Relaxed crystal structures

Rb2SnO2S (Cmcm), relaxed in r2SCAN+rVV10:
{"group": "Cmcm", "cell": {"a": 10.673, "b": 8.504, "c": 5.823}, "sites": [["Rb", "8g", 0.1759, 0.1692, 0.25], ["Sn", "4c", 0, 0.5675, 0.25], ["O", "8e", 0.3742, 0, 0], ["S", "4c", 0, 0.8456, 0.25]]}

Cu2BeSnTe4 (I-4), relaxed in HSEsol:
{"group": "I-4", "cell": {"a": 5.971, "c": 11.796}, "sites": [["Cu", "2a", 0, 0, 0], ["Cu", "2c", 0, 0.5, 0.25], ["Be", "2b", 0, 0, 0.5], ["Sn", "2d", 0, 0.5, 0.75], ["Te", "8g", 0.2263, 0.2552, 0.3863]]}
